Relaxed crystal structures

Sr2Ca6Ir (Fm-3m), relaxed in r2SCAN:
{"group": "Fm-3m", "cell": {"a": 11.437}, "sites": [["Sr", "8c", 0.25, 0.25, 0.25], ["Ca", "24e", 0.2421, 0, 0], ["Ir", "4a", 0, 0, 0]]}

Sr2Ir2Ge (C2/c), relaxed in r2SCAN:
{"group": "C2/c", "cell": {"a": 9.849, "b": 6.149, "c": 7.703, "beta": 100.82}, "sites": [["Sr", "8f", 0.1463, 0.1356, 0.1382], ["Ir", "8f", 0.1377, 0.3514, 0.51], ["Ge", "4e", 0, 0.5703, 0.25]]}

Sr2Ir2Ge (Immm), relaxed in r2SCAN:
{"group": "Immm", "cell": {"a": 4.054, "b": 5.721, "c": 9.738}, "sites": [["Sr", "4i", 0, 0, 0.2976], ["Ir", "4g", 0, 0.2685, 0], ["Ge", "2b", 0, 0.5, 0.5]]}

Sr2NiIr2 (Immm), relaxed in r2SCAN:
{"group": "Immm", "cell": {"a": 4.504, "b": 4.991, "c": 9.709}, "sites": [["Sr", "4i", 0, 0, 0.3082], ["Ni", "2b", 0, 0.5, 0.5], ["Ir", "4g", 0, 0.2521, 0]]}

Sr2NiIr2 (P4/mbm), relaxed in r2SCAN:
{"group": "P4/mbm", "cell": {"a": 6.616, "c": 4.783}, "sites": [["Sr", "4h", 0.1798, 0.6798, 0.5], ["Ir", "4g", 0.3683, 0.8683, 0], ["Ni", "2a", 0, 0, 0]]}

Sr2Ir2Cu (Immm), relaxed in r2SCAN:
{"group": "Immm", "cell": {"a": 4.583, "b": 5.055, "c": 9.634}, "sites": [["Sr", "4i", 0, 0, 0.3093], ["Ir", "4g", 0, 0.255, 0], ["Cu", "2b", 0, 0.5, 0.5]]}

Sr2IrZnGe6 (P4mm), relaxed in r2SCAN:
{"group": "P4mm", "cell": {"a": 4.511, "c": 10.183}, "sites": [["Sr", "1a", 0, 0, 0.988], ["Sr", "1b", 0.5, 0.5, 0.4738], ["Ir", "1a", 0, 0, 0.3298], ["Zn", "1b", 0.5, 0.5, 0.842], ["Ge", "1a", 0, 0, 0.5676], ["Ge", "1b", 0.5, 0.5, 0.0857], ["Ge", "2c", 0.5, 0, 0.2285], ["Ge", "2c", 0.5, 0, 0.7201]]}

SrIr2Si2 (I4/mmm), relaxed in revTPSS:
{"group": "I4/mmm", "cell": {"a": 4.107, "c": 10.325}, "sites": [["Sr", "2a", 0, 0, 0], ["Ir", "4d", 0, 0.5, 0.25], ["Si", "4e", 0, 0, 0.3697]]}
